Relaxed structures from a DFT study of an O vacancy in amorphous In-Zn oxide (In:Zn = 1:1)

They can include metastable forms and reference structures, such as a clean host or a free molecule. Learned potentials proposed many of the starting structures, and made any amorphous part.

A periodic cell (In36O89Zn36, charge +2), relaxed in r2SCAN:
161
Lattice="12.8149 0 0 0 12.8149 0 0 0 12.8149" pbc="T T T"
O 1.889 2.064 0.042
O 8.03 9.52 0.051
O 1.13 11.466 0.407
O 11.142 11.791 0.38
In 5.178 12.688 0.54
O 3.163 9.321 0.646
O 6.407 1.626 0.737
Zn 5.051 9.048 0.892
In 9.704 10.329 0.946
O 8.841 3.578 1.195
In 4.773 5.55 1.239
O 0.733 6.372 1.23
O 5.643 10.86 1.348
O 3.924 3.527 1.425
Zn 7.748 5.19 1.386
In 10.581 7.199 1.417
Zn 11.817 1.869 1.491
O 8.426 6.965 1.535
In 8.381 1.055 1.624
O 11.636 3.782 1.604
Zn 12.633 12.231 1.596
O 5.691 7.5 1.812
Zn 2.192 10.462 1.819
In 2.338 2.102 2.125
O 8.731 11.847 2.124
O 4.115 0.905 2.304
O 0.477 1.087 2.409
O 10.479 8.987 2.378
In 5.528 2.575 2.514
O 6.293 4.592 2.546
O 10.197 1.519 2.609
Zn 1.745 7.328 2.572
Zn 7.026 11.072 2.663
In 12.786 5.012 2.812
O 3.454 6.278 2.893
Zn 7.438 7.928 2.901
O 10.772 5.886 3.046
O 1.141 9.087 3.008
In 9.996 3.633 3.122
O 12.001 11.415 3.173
O 1.561 3.608 3.333
O 7.229 1.65 3.37
Zn 12.04 9.465 3.439
O 2.516 11.507 3.454
Zn 4.75 7.562 3.562
Zn 10.43 12.606 3.618
O 7.563 9.605 3.852
Zn 4.02 12.666 4.006
O 5.894 11.887 4.237
Zn 0.102 2.094 4.308
O 0.964 6.188 4.266
O 11.736 3.584 4.401
In 2.839 4.898 4.373
Zn 2.414 9.711 4.414
In 6.471 5.005 4.526
O 6.473 7.1 4.496
In 0.665 12.129 4.515
O 4.662 3.768 4.572
O 8.69 4.547 4.56
O 4.149 9.01 4.562
Zn 9.965 6.384 4.685
O 1.677 1.116 4.851
O 11.764 0.536 5.007
In 7.258 0.474 5.12
O 9.115 12.268 5.064
O 11.229 9.645 5.207
In 9.189 9.95 5.341
In 5.78 10.054 5.272
O 4.282 0.851 5.797
O 9.233 7.748 5.813
O 1.248 10.502 5.792
Zn 4.977 2.667 6.148
O 11.039 5.727 6.193
O 6.986 2.287 6.269
Zn 11.4 3.795 6.299
In 0.439 6.04 6.298
O 2.602 5.56 6.407
In 8.43 3.789 6.512
In 7.22 7.47 6.542
Zn 2.423 1.023 6.552
O 6.825 5.279 6.555
Zn 12.496 9.543 6.59
O 7.391 9.686 6.597
In 10.538 0.308 6.658
O 10.12 2.474 6.996
O 4.551 10.623 6.955
Zn 2.581 10.653 7.2
Zn 4.938 12.466 7.19
O 6.904 12.652 7.186
Zn 3.382 7.1 7.433
O 9.747 11.284 7.411
O 12.697 7.688 7.459
O 0.075 4.334 7.563
O 5.332 7.623 7.574
In 10.454 7.112 7.672
O 12.203 0.618 7.919
O 2.119 2.477 7.894
Zn 7.799 11.153 7.922
O 4.931 3.405 7.958
Zn 2.951 4.232 8.003
Zn 5.54 5.439 8.036
O 2.661 8.836 8.031
Zn 0.139 2.379 8.067
O 2.325 12.44 8.051
O 8.305 6.942 8.288
In 6.855 1.714 8.396
Zn 4.717 9.276 8.407
O 12.568 10.283 8.397
O 8.217 3.701 8.561
O 4.936 0.59 8.922
O 3.645 5.803 8.916
In 0.481 12.131 9.15
O 8.706 0.846 9.249
O 10.373 8.595 9.238
In 10.534 10.628 9.161
In 9.857 2.579 9.324
In 0.979 8.582 9.266
In 3.062 1.372 9.405
O 10.613 5.793 9.395
Zn 12.319 4.889 9.483
Zn 8.367 8.411 9.53
O 11.857 2.889 9.683
O 8.036 10.284 9.668
O 6.122 5.399 9.942
In 8.306 5.428 9.856
Zn 5.253 3.62 10.008
O 4.798 10.185 10.128
Zn 4.924 12.14 10.317
O 1.302 0.802 10.49
O 6.559 2.225 10.501
O 11.469 11.876 10.532
O 3.562 2.978 10.599
O 1.257 10.392 10.589
O 0.076 7.389 10.68
In 4.517 6.646 10.763
Zn 7.762 0.483 10.902
O 2.742 7.851 10.863
In 10.809 7.359 10.989
O 9.117 3.794 11.089
O 0.685 4.632 11.053
O 8.592 7.164 11.057
In 0.458 2.599 11.325
In 6.725 10.061 11.356
In 3.11 9.863 11.474
O 6.434 12.125 11.576
O 5.762 8.152 11.846
Zn 10.612 0.337 11.874
O 3.698 12.164 11.903
In 1.417 6.391 12.017
In 12.445 10.506 11.976
In 7.387 3.074 12.224
Zn 1.986 0.155 12.278
O 3.475 5.574 12.332
O 8.879 1.091 12.355
O 11.548 2.026 12.366
Zn 3.305 3.512 12.38
O 11.037 9.036 12.378
In 10.512 3.979 12.642
O 10.846 6.014 12.599
O 6.457 4.915 12.716
Zn 7.542 7.57 12.656

A periodic cell (In36O89Zn36, charge +2), relaxed in HSE06:
161
Lattice="12.8149 0 0 0 12.8149 0 0 0 12.8149" pbc="T T T"
O 1.881 2.084 0.039
O 8.035 9.536 0.033
O 1.13 11.489 0.393
O 11.154 11.827 0.369
In 5.189 12.671 0.537
O 3.183 9.361 0.622
O 6.422 1.599 0.735
Zn 5.058 9.049 0.888
In 9.729 10.336 0.875
O 8.847 3.598 1.203
O 0.767 6.322 1.222
In 4.752 5.529 1.271
O 3.932 3.511 1.432
Zn 7.704 5.171 1.396
O 5.661 10.864 1.353
Zn 11.798 1.897 1.485
O 8.386 6.952 1.54
In 10.516 7.143 1.459
In 8.385 1.03 1.629
O 11.614 3.807 1.606
Zn 12.646 12.242 1.599
O 5.649 7.485 1.825
Zn 2.181 10.463 1.803
In 2.338 2.115 2.115
O 8.751 11.829 2.096
O 4.109 0.913 2.3
O 10.546 8.986 2.26
O 0.47 1.116 2.385
In 5.543 2.553 2.48
O 10.184 1.521 2.609
O 6.27 4.568 2.579
Zn 1.73 7.302 2.572
Zn 7.049 11.061 2.665
In 12.788 4.994 2.817
O 3.444 6.259 2.927
Zn 7.382 7.912 2.905
O 1.154 9.072 2.997
In 9.992 3.626 3.126
O 10.763 5.872 3.072
O 12.024 11.42 3.173
O 1.57 3.607 3.334
O 7.212 1.614 3.366
Zn 12.038 9.471 3.415
O 2.511 11.507 3.448
Zn 4.731 7.546 3.59
Zn 10.429 12.599 3.625
O 7.569 9.589 3.848
Zn 4.022 12.668 3.998
Zn 0.087 2.067 4.286
O 0.941 6.16 4.28
O 5.901 11.881 4.253
O 11.729 3.567 4.393
In 2.821 4.892 4.4
Zn 2.418 9.717 4.397
In 6.452 4.993 4.549
O 6.461 7.078 4.511
In 0.667 12.117 4.525
O 4.643 3.808 4.631
O 8.683 4.515 4.571
O 4.16 9.026 4.561
Zn 9.941 6.34 4.719
O 1.654 1.095 4.862
O 11.755 0.51 5.009
In 7.26 0.462 5.13
O 9.106 12.253 5.073
O 11.205 9.638 5.183
In 9.174 9.929 5.323
In 5.776 10.062 5.28
O 4.273 0.85 5.803
O 9.223 7.741 5.819
O 1.247 10.496 5.785
Zn 4.981 2.659 6.162
O 11.033 5.722 6.215
O 6.989 2.265 6.289
Zn 11.389 3.79 6.29
In 0.424 6.036 6.308
O 2.576 5.574 6.423
In 8.416 3.769 6.521
In 7.221 7.464 6.546
Zn 2.418 1.028 6.555
O 6.843 5.276 6.559
Zn 12.485 9.54 6.569
O 7.394 9.682 6.576
In 10.549 0.312 6.663
O 10.11 2.467 6.991
O 4.544 10.624 6.955
Zn 2.57 10.645 7.209
Zn 4.932 12.47 7.198
O 6.899 12.645 7.196
O 12.683 7.692 7.442
O 9.768 11.315 7.445
Zn 3.385 7.097 7.463
O 0.06 4.333 7.557
O 5.34 7.627 7.571
In 10.445 7.104 7.679
O 12.224 0.629 7.895
O 2.128 2.485 7.897
Zn 7.821 11.145 7.911
O 4.942 3.416 7.966
Zn 2.977 4.241 8.006
Zn 0.147 2.392 8.082
Zn 5.564 5.447 8.056
O 2.646 8.832 8.057
O 2.328 12.44 8.054
O 8.309 6.938 8.285
In 6.864 1.688 8.407
Zn 4.71 9.281 8.403
O 12.583 10.297 8.388
O 8.239 3.72 8.564
O 4.93 0.592 8.934
O 3.675 5.805 8.936
In 0.487 12.156 9.127
O 10.381 8.605 9.211
In 10.57 10.625 9.164
O 8.708 0.871 9.261
In 9.85 2.596 9.324
In 0.949 8.595 9.256
In 3.069 1.393 9.401
O 10.618 5.817 9.409
Zn 12.314 4.892 9.482
Zn 8.386 8.408 9.528
O 11.843 2.891 9.684
O 8.001 10.265 9.659
In 8.322 5.438 9.858
Zn 5.275 3.618 10.005
O 6.141 5.41 9.965
O 4.781 10.179 10.139
Zn 4.916 12.136 10.331
O 1.307 0.825 10.475
O 6.583 2.228 10.499
O 11.487 11.914 10.501
O 3.587 2.97 10.603
O 1.27 10.387 10.58
O 0.09 7.376 10.662
In 4.527 6.628 10.791
Zn 7.761 0.492 10.918
O 2.756 7.818 10.896
O 0.694 4.626 11.048
In 10.827 7.389 10.986
O 9.118 3.81 11.1
O 8.616 7.163 11.053
In 0.452 2.607 11.324
In 6.723 10.061 11.344
In 3.105 9.831 11.453
O 6.44 12.112 11.57
O 5.776 8.159 11.843
Zn 10.624 0.374 11.873
In 12.462 10.574 11.946
O 3.714 12.201 11.916
In 1.425 6.377 12.009
In 7.401 3.063 12.228
O 11.017 9.154 12.22
Zn 2.004 0.177 12.265
O 8.878 1.102 12.367
O 11.542 2.072 12.36
Zn 3.306 3.515 12.377
O 3.487 5.567 12.351
O 10.842 6.049 12.607
Zn 7.564 7.593 12.639
In 10.499 4.013 12.651
O 6.424 4.856 12.743

A periodic cell (In36O89Zn36), relaxed in r2SCAN:
161
Lattice="12.8149 0 0 0 12.8149 0 0 0 12.8149" pbc="T T T"
O 1.142 11.633 0.438
O 11.164 11.868 0.352
O 2.929 9.249 0.569
In 9.648 10.396 0.64
In 5.163 12.63 0.637
O 6.441 1.465 0.758
Zn 4.805 8.99 0.897
O 8.792 3.613 1.031
Zn 7.544 5.058 1.172
In 4.552 5.626 1.335
O 0.631 6.375 1.327
O 5.561 10.731 1.3
Zn 11.797 1.956 1.373
O 3.856 3.532 1.483
O 11.561 3.869 1.48
O 8.222 6.871 1.492
In 10.31 7.141 1.534
In 8.323 0.864 1.641
Zn 12.601 12.322 1.611
Zn 2.131 10.5 1.785
O 5.45 7.549 1.929
O 10.696 9.089 1.923
O 8.616 11.668 2.001
In 2.309 2.087 2.099
O 4.091 0.901 2.339
O 0.422 1.187 2.389
In 5.538 2.525 2.439
O 10.17 1.438 2.459
O 6.182 4.558 2.461
Zn 6.94 10.915 2.617
Zn 1.595 7.306 2.721
Zn 7.217 7.798 2.85
In 9.824 3.57 2.904
In 12.665 4.986 2.864
O 3.319 6.254 3.002
O 1.111 9.125 3.006
O 10.678 5.883 3.097
O 12.04 11.494 3.205
O 1.483 3.592 3.316
Zn 12 9.544 3.336
O 7.245 1.596 3.357
O 2.524 11.533 3.433
Zn 4.598 7.526 3.721
Zn 10.508 12.698 3.686
O 7.501 9.461 3.776
Zn 4.051 12.654 4.045
O 11.525 3.497 4.146
O 5.931 11.822 4.208
Zn 0.173 2.22 4.349
O 0.85 6.152 4.314
O 8.523 4.447 4.38
In 2.768 4.79 4.421
Zn 2.369 9.751 4.411
O 4.616 3.662 4.544
In 6.398 4.873 4.487
O 6.362 6.969 4.491
O 4.101 9.059 4.633
In 0.711 12.203 4.552
Zn 9.745 6.101 4.724
O 1.73 1.178 4.892
O 11.799 0.626 5.027
In 7.311 0.42 5.112
O 11.179 9.682 5.112
In 9.144 9.834 5.123
O 9.183 12.175 5.075
In 5.775 10.036 5.346
O 9.179 7.657 5.679
O 4.356 0.797 5.817
O 1.217 10.542 5.781
O 7.115 2.305 6.15
Zn 5.054 2.604 6.1
Zn 11.3 3.6 6.058
O 2.785 5.689 6.313
In 0.607 5.994 6.409
O 0.319 3.883 6.467
In 8.495 3.891 6.506
O 10.238 5.202 6.458
In 7.183 7.349 6.476
Zn 12.47 9.559 6.541
O 7.524 9.711 6.498
Zn 2.498 1.04 6.605
O 6.711 5.171 6.557
In 10.689 0.239 6.726
O 10.114 2.308 7.026
O 4.641 10.636 7.033
O 12.341 7.637 7.127
Zn 2.651 10.466 7.207
O 6.923 12.649 7.169
Zn 3.684 7.194 7.359
O 5.446 7.938 7.428
Zn 4.886 12.492 7.351
In 10.33 7.07 7.555
O 2.432 8.621 7.737
O 12.511 0.609 7.79
Zn 0.339 2.426 7.78
Zn 7.918 11.142 7.843
O 9.822 11.52 7.829
O 2.325 2.699 7.922
O 2.565 12.346 7.875
O 5.182 3.006 8.026
Zn 2.551 4.653 8.083
Zn 5.629 4.934 8.215
O 8.27 6.84 8.2
In 6.931 1.737 8.264
O 12.739 10.184 8.408
Zn 5.366 9.518 8.492
O 8.231 3.654 8.582
O 1.011 5.843 8.573
O 3.937 5.795 8.819
O 10.13 8.677 9.008
O 5.149 0.596 9.121
In 0.99 8.054 9.07
In 0.813 12.183 9.062
In 10.024 2.614 9.185
In 10.873 10.566 9.316
O 8.58 1.054 9.439
In 3.649 2.028 9.364
O 12.092 3.056 9.373
O 10.643 5.944 9.42
Zn 8.19 8.377 9.382
O 7.234 10.011 9.368
Zn 12.355 5.071 9.536
In 8.445 5.414 9.819
O 6.283 5.471 9.979
O 4.635 10.218 10.166
O 1.751 1.04 10.288
Zn 4.768 12.142 10.429
O 11.755 12.189 10.417
O 1.399 10.751 10.616
O 2.628 7.743 10.723
In 4.458 6.566 10.77
Zn 7.86 0.15 10.892
O 4.211 3.222 10.916
In 10.673 7.62 10.892
O 12.794 7.685 10.861
O 9.561 3.806 10.956
O 8.508 7.203 10.974
In 0.533 2.547 11.103
Zn 5.927 4.028 11.257
O 0.231 4.646 11.432
In 3.009 9.724 11.377
In 6.534 9.985 11.402
O 10.779 9.701 11.524
O 6.438 12.059 11.6
Zn 10.76 0.408 11.779
O 5.527 8.161 11.866
In 12.556 10.753 11.886
In 7.944 2.765 12.044
Zn 2.054 0.216 12.124
In 1.25 6.496 12.131
O 3.728 12.161 12.052
O 11.659 2.073 12.221
O 8.953 0.887 12.338
In 11.041 4.302 12.352
O 3.231 5.62 12.373
Zn 3.191 3.582 12.452
Zn 7.314 7.396 12.537
O 10.774 6.342 12.556
O 6.102 5.478 12.677
O 7.996 9.39 12.727
O 1.873 2.128 12.794

A periodic cell (In36O89Zn36), relaxed in HSE06:
161
Lattice="12.8149 0 0 0 12.8149 0 0 0 12.8149" pbc="T T T"
O 1.128 11.645 0.433
O 11.157 11.857 0.356
O 2.954 9.285 0.531
In 9.648 10.396 0.646
In 5.165 12.619 0.638
O 6.434 1.433 0.774
Zn 4.821 9.001 0.882
O 8.754 3.609 1.079
Zn 7.511 5.065 1.181
In 4.544 5.621 1.345
O 0.655 6.338 1.315
O 5.564 10.743 1.319
Zn 11.769 1.98 1.38
O 3.859 3.532 1.482
O 11.535 3.893 1.474
O 8.217 6.876 1.48
In 10.295 7.134 1.533
Zn 12.601 12.326 1.622
In 8.313 0.87 1.651
Zn 2.123 10.5 1.763
O 5.433 7.55 1.925
O 10.685 9.077 1.908
O 8.603 11.676 1.978
In 2.303 2.102 2.082
O 4.074 0.919 2.342
O 0.413 1.21 2.366
In 5.539 2.514 2.415
O 10.15 1.443 2.475
O 6.161 4.542 2.476
Zn 6.942 10.925 2.639
Zn 1.582 7.286 2.718
Zn 7.198 7.795 2.844
In 9.817 3.574 2.909
In 12.661 4.974 2.862
O 3.323 6.249 3.011
O 1.111 9.113 2.984
O 10.684 5.9 3.097
O 12.047 11.5 3.215
O 1.49 3.589 3.318
Zn 11.992 9.548 3.324
O 7.213 1.572 3.363
O 2.515 11.531 3.425
Zn 4.606 7.521 3.727
Zn 10.504 12.703 3.71
O 7.515 9.454 3.766
Zn 4.042 12.662 4.039
O 11.524 3.489 4.132
O 5.928 11.817 4.237
Zn 0.167 2.192 4.323
O 0.839 6.13 4.308
O 8.52 4.433 4.384
In 2.769 4.79 4.416
Zn 2.374 9.75 4.381
In 6.399 4.865 4.49
O 6.37 6.951 4.489
O 4.612 3.696 4.582
O 4.112 9.065 4.623
In 0.708 12.18 4.568
Zn 9.744 6.091 4.727
O 1.704 1.147 4.906
In 7.313 0.414 5.12
O 11.795 0.603 5.051
O 11.16 9.668 5.104
In 9.135 9.816 5.11
O 9.169 12.169 5.084
In 5.766 10.037 5.36
O 9.17 7.648 5.685
O 4.34 0.806 5.824
O 1.218 10.515 5.766
Zn 11.287 3.597 6.045
Zn 5.063 2.6 6.104
O 7.13 2.297 6.161
O 2.768 5.692 6.302
In 0.604 5.975 6.399
O 0.291 3.887 6.489
In 8.488 3.893 6.513
O 10.223 5.196 6.458
In 7.186 7.336 6.473
Zn 12.469 9.536 6.533
O 7.525 9.72 6.477
Zn 2.487 1.032 6.614
O 6.72 5.168 6.554
In 10.702 0.251 6.755
O 10.113 2.306 7.041
O 4.632 10.638 7.033
O 12.335 7.607 7.111
Zn 2.635 10.457 7.212
O 6.918 12.655 7.174
Zn 4.881 12.494 7.344
Zn 3.692 7.192 7.363
O 5.451 7.95 7.39
In 10.327 7.061 7.553
O 12.515 0.616 7.806
Zn 0.339 2.438 7.808
O 2.432 8.611 7.761
Zn 7.931 11.144 7.824
O 2.335 2.702 7.935
O 9.827 11.559 7.872
O 2.538 12.331 7.875
O 5.203 3.001 8.036
Zn 2.566 4.663 8.073
Zn 5.649 4.926 8.232
O 8.273 6.846 8.197
In 6.928 1.729 8.261
O 12.739 10.197 8.395
Zn 5.374 9.522 8.48
O 8.246 3.684 8.585
O 1.014 5.829 8.56
O 3.956 5.8 8.823
O 10.152 8.677 9
O 5.125 0.597 9.118
In 1.007 7.999 9.064
In 0.808 12.185 9.065
In 10.009 2.64 9.186
In 10.895 10.56 9.31
In 3.658 2.039 9.366
O 12.072 3.055 9.39
O 10.648 5.953 9.413
Zn 8.22 8.382 9.38
O 7.23 9.997 9.351
O 8.551 1.104 9.463
Zn 12.357 5.069 9.531
In 8.451 5.43 9.818
O 6.294 5.476 9.997
O 4.629 10.212 10.169
O 1.736 1.053 10.287
Zn 4.766 12.137 10.433
O 11.749 12.187 10.421
O 1.397 10.76 10.624
O 2.643 7.72 10.728
In 4.475 6.551 10.787
O -0.001 7.622 10.833
Zn 7.844 0.192 10.928
O 4.213 3.228 10.906
In 10.696 7.621 10.883
O 9.593 3.835 10.968
O 8.536 7.203 10.969
In 0.519 2.536 11.107
Zn 5.941 4.013 11.265
In 2.996 9.701 11.341
O 0.246 4.633 11.426
In 6.543 9.987 11.373
O 10.827 9.689 11.508
O 6.437 12.044 11.588
Zn 10.764 0.412 11.798
O 5.551 8.168 11.849
In 12.556 10.781 11.883
Zn 2.055 0.227 12.121
In 7.996 2.802 12.054
In 1.263 6.474 12.129
O 3.74 12.221 12.056
O 11.661 2.08 12.227
In 11.081 4.334 12.339
O 8.956 0.91 12.354
Zn 3.201 3.582 12.447
O 3.236 5.623 12.375
Zn 7.334 7.415 12.522
O 10.791 6.362 12.559
O 6.074 5.476 12.687
O 8.021 9.416 12.679
O 1.869 2.144 12.789

A periodic cell (In36O89Zn36), relaxed in r2SCAN:
161
Lattice="12.8149 0 0 0 12.8149 0 0 0 12.8149" pbc="T T T"
O 1.1 11.544 0.425
O 11.11 11.886 0.358
In 5.159 12.673 0.514
O 3.011 9.253 0.582
O 6.444 1.536 0.736
In 9.682 10.38 0.83
Zn 4.884 8.971 0.859
O 8.905 3.736 1.053
Zn 7.611 5.181 1.185
O 5.647 10.764 1.17
In 4.626 5.53 1.299
O 0.692 6.38 1.337
Zn 11.787 1.903 1.36
O 8.281 6.975 1.432
O 3.852 3.506 1.45
O 11.649 3.818 1.503
In 10.441 7.219 1.516
Zn 12.582 12.284 1.594
In 8.321 0.862 1.662
O 5.537 7.454 1.81
Zn 2.126 10.471 1.773
In 2.303 2.037 2.104
O 8.602 11.69 2.096
O 4.114 0.882 2.298
O 10.414 9.067 2.34
O 0.414 1.142 2.385
In 5.535 2.545 2.44
O 10.158 1.465 2.483
O 6.225 4.603 2.455
Zn 6.883 10.966 2.647
Zn 1.651 7.291 2.753
In 9.891 3.604 2.928
In 12.718 4.976 2.867
Zn 7.285 7.825 2.859
O 3.379 6.217 2.977
O 1.08 9.101 2.986
O 10.723 5.898 3.075
O 11.998 11.486 3.198
O 1.529 3.567 3.318
O 7.2 1.596 3.362
Zn 11.993 9.537 3.421
O 2.518 11.527 3.403
Zn 4.676 7.489 3.64
Zn 10.491 12.724 3.706
O 7.452 9.492 3.788
Zn 4.023 12.669 4.043
O 11.579 3.518 4.172
O 5.9 11.839 4.244
O 0.91 6.127 4.341
Zn 0.187 2.204 4.358
O 8.566 4.493 4.377
In 2.818 4.767 4.419
Zn 2.395 9.731 4.356
O 4.684 3.632 4.539
In 6.442 4.877 4.494
O 6.417 6.974 4.467
O 4.135 9.05 4.488
In 0.698 12.177 4.531
Zn 9.822 6.184 4.715
O 1.755 1.141 4.837
O 11.817 0.614 5.051
In 9.134 9.897 5.139
O 9.108 12.287 5.074
In 7.221 0.462 5.174
O 11.169 9.752 5.182
In 5.739 10.015 5.356
O 9.202 7.705 5.709
O 1.224 10.483 5.707
O 4.36 0.805 5.837
Zn 5.104 2.593 6.14
Zn 11.363 3.648 6.083
O 7.168 2.33 6.195
O 2.844 5.601 6.335
O 10.304 5.269 6.437
O 0.384 3.819 6.494
In 8.574 3.924 6.479
In 0.674 5.928 6.457
In 7.221 7.384 6.486
Zn 12.524 9.482 6.501
O 7.5 9.789 6.493
Zn 2.484 1.117 6.574
O 6.75 5.198 6.566
In 10.609 0.322 6.715
O 10.144 2.391 7.006
O 4.591 10.678 7.012
O 12.379 7.591 7.159
Zn 2.599 10.452 7.17
Zn 3.702 7.167 7.28
O 5.426 8.017 7.3
O 6.73 12.777 7.428
Zn 4.733 12.533 7.467
In 10.362 7.076 7.616
O 9.72 11.445 7.576
O 2.442 8.593 7.693
O 2.452 12.331 7.787
O 12.351 0.619 7.924
Zn 0.333 2.394 7.861
Zn 7.803 11.223 7.867
O 2.335 2.599 7.988
O 5.195 2.94 8.071
Zn 2.628 4.548 8.205
Zn 5.633 4.928 8.166
O 8.297 6.922 8.24
O 12.764 10.217 8.312
In 7.074 1.902 8.402
Zn 5.334 9.545 8.463
O 8.334 3.743 8.552
O 1.089 5.788 8.602
O 3.983 5.844 8.775
In 10.86 10.64 9.029
In 1.081 8.014 9.093
In 0.757 12.146 9.074
In 10.068 2.646 9.237
O 10.213 8.718 9.184
O 8.857 0.941 9.315
O 7.198 10.007 9.344
In 3.667 1.698 9.356
O 12.096 3.123 9.418
O 10.648 5.928 9.46
Zn 8.241 8.441 9.457
Zn 12.41 5.134 9.636
In 8.432 5.446 9.855
O 6.27 5.466 9.976
O 4.601 10.299 10.127
Zn 4.636 12.297 10.249
O 1.527 0.904 10.356
O 6.666 2.237 10.541
O 11.552 11.966 10.464
O 3.704 3.34 10.625
O 1.279 10.613 10.591
In 4.501 6.665 10.694
O 2.683 7.801 10.75
Zn 7.752 0.446 10.822
Zn 5.555 3.85 10.834
O 0.034 7.51 10.803
O 9.379 3.81 11.033
O 8.563 7.227 10.999
In 10.741 7.569 10.98
In 0.522 2.551 11.148
In 2.994 9.837 11.411
In 6.477 10.149 11.36
O 6.302 12.218 11.402
O 0.248 4.624 11.514
Zn 10.628 0.373 11.765
O 5.673 8.156 11.835
In 12.467 10.636 11.92
O 3.666 12.107 12.001
Zn 1.977 0.16 12.151
O 11.594 2.037 12.2
In 7.782 2.89 12.239
In 1.326 6.45 12.153
O 11.004 9.235 12.286
O 8.863 0.974 12.366
Zn 3.211 3.531 12.424
In 10.923 4.212 12.425
O 3.408 5.652 12.356
O 6.341 4.518 12.593
O 10.77 6.248 12.608
Zn 7.54 7.718 12.559
O 8.063 9.626 12.577
O 1.883 2.074 12.813

A periodic cell (In36O89Zn36), relaxed in r2SCAN:
161
Lattice="12.8149 0 0 0 12.8149 0 0 0 12.8149" pbc="T T T"
O 1.874 2.079 0.007
O 11.145 11.933 0.338
O 1.123 11.573 0.442
In 5.172 12.653 0.532
O 3.014 9.262 0.586
O 6.454 1.518 0.748
In 9.679 10.436 0.665
Zn 4.885 8.972 0.872
O 8.884 3.726 1.079
Zn 7.582 5.155 1.209
O 5.633 10.757 1.224
In 4.605 5.516 1.314
O 0.692 6.363 1.333
Zn 11.773 1.932 1.351
O 3.852 3.486 1.456
O 11.613 3.854 1.502
O 8.257 6.951 1.45
In 10.393 7.143 1.543
Zn 12.592 12.299 1.616
In 8.326 0.845 1.673
O 5.519 7.443 1.821
Zn 2.141 10.473 1.792
O 10.682 9.096 1.948
In 2.305 2.031 2.117
O 8.637 11.664 2.065
O 4.112 0.866 2.312
O 0.395 1.173 2.383
In 5.536 2.52 2.449
O 10.161 1.451 2.494
O 6.2 4.583 2.472
Zn 1.644 7.281 2.748
Zn 6.923 10.94 2.652
In 9.875 3.581 2.941
In 12.718 4.966 2.877
Zn 7.246 7.807 2.871
O 3.367 6.199 2.987
O 1.104 9.096 2.987
O 10.719 5.896 3.116
O 12.008 11.489 3.21
O 1.522 3.564 3.323
O 7.203 1.567 3.376
Zn 12.001 9.537 3.351
O 2.511 11.52 3.436
Zn 4.644 7.483 3.653
Zn 10.479 12.7 3.725
O 7.491 9.466 3.792
Zn 4.038 12.64 4.05
O 11.57 3.506 4.174
Zn 0.154 2.169 4.329
O 0.904 6.128 4.339
O 5.918 11.812 4.254
O 8.544 4.473 4.382
In 2.8 4.757 4.439
Zn 2.372 9.723 4.391
In 6.415 4.854 4.507
O 6.386 6.953 4.475
O 4.124 9.053 4.494
O 4.66 3.612 4.558
In 0.689 12.165 4.57
Zn 9.778 6.152 4.734
O 1.732 1.143 4.841
O 11.789 0.591 5.065
O 11.151 9.666 5.108
O 9.11 12.241 5.115
In 7.223 0.435 5.196
In 9.124 9.89 5.189
In 5.732 10 5.377
O 9.166 7.681 5.714
O 1.185 10.469 5.742
O 4.36 0.786 5.842
Zn 11.362 3.623 6.089
O 7.16 2.305 6.206
Zn 5.098 2.575 6.155
O 2.833 5.621 6.341
O 10.281 5.236 6.439
O 0.371 3.868 6.512
In 8.559 3.895 6.489
In 0.669 5.965 6.46
In 7.191 7.348 6.486
Zn 12.436 9.514 6.535
O 7.494 9.793 6.517
Zn 2.48 1.112 6.569
O 6.726 5.165 6.57
In 10.627 0.285 6.771
O 10.142 2.368 7.017
O 4.578 10.682 7.017
O 12.357 7.599 7.158
Zn 2.589 10.455 7.185
Zn 3.686 7.18 7.303
O 5.411 8.035 7.277
O 6.742 12.757 7.448
Zn 4.736 12.531 7.486
In 10.336 7.048 7.593
O 2.439 8.607 7.728
O 9.784 11.417 7.696
Zn 0.352 2.425 7.846
O 2.45 12.336 7.788
O 12.418 0.648 7.856
Zn 7.854 11.224 7.888
O 2.349 2.618 7.971
O 5.199 2.918 8.087
Zn 2.613 4.569 8.201
Zn 5.623 4.902 8.184
O 8.253 6.854 8.231
In 7.072 1.88 8.422
O 12.699 10.19 8.375
Zn 5.334 9.554 8.459
O 8.325 3.722 8.565
O 1.085 5.825 8.617
O 3.984 5.845 8.777
O 10.149 8.662 9.043
In 1.024 8.067 9.095
In 0.736 12.167 9.054
In 10.069 2.647 9.241
O 8.865 0.938 9.338
O 7.197 9.994 9.344
In 10.821 10.579 9.263
In 3.644 1.687 9.359
O 12.1 3.12 9.415
Zn 8.202 8.403 9.4
O 10.642 5.914 9.456
Zn 12.405 5.127 9.605
In 8.415 5.429 9.866
O 6.255 5.442 9.994
O 4.607 10.291 10.132
O 1.564 0.934 10.341
Zn 4.655 12.295 10.259
O 11.653 12.141 10.413
O 6.672 2.219 10.564
O 3.699 3.329 10.633
O 1.331 10.665 10.577
In 4.482 6.645 10.705
Zn 7.758 0.433 10.841
O 0.012 7.594 10.846
O 2.664 7.79 10.766
Zn 5.55 3.824 10.853
In 10.713 7.602 10.907
O 9.384 3.819 11.049
O 8.542 7.231 10.985
In 0.538 2.564 11.14
In 6.475 10.115 11.348
In 3.003 9.824 11.412
O 6.323 12.187 11.421
O 0.244 4.647 11.499
O 10.797 9.631 11.627
Zn 10.655 0.437 11.737
O 5.656 8.134 11.841
In 12.514 10.762 11.878
O 3.687 12.113 12.008
Zn 2.011 0.182 12.141
In 1.318 6.474 12.145
O 11.605 2.092 12.2
In 7.796 2.884 12.251
O 8.881 0.967 12.376
Zn 3.206 3.527 12.432
In 10.958 4.265 12.397
O 3.398 5.641 12.366
O 6.336 4.501 12.605
O 10.773 6.315 12.569
Zn 7.516 7.675 12.557
O 8.001 9.587 12.639
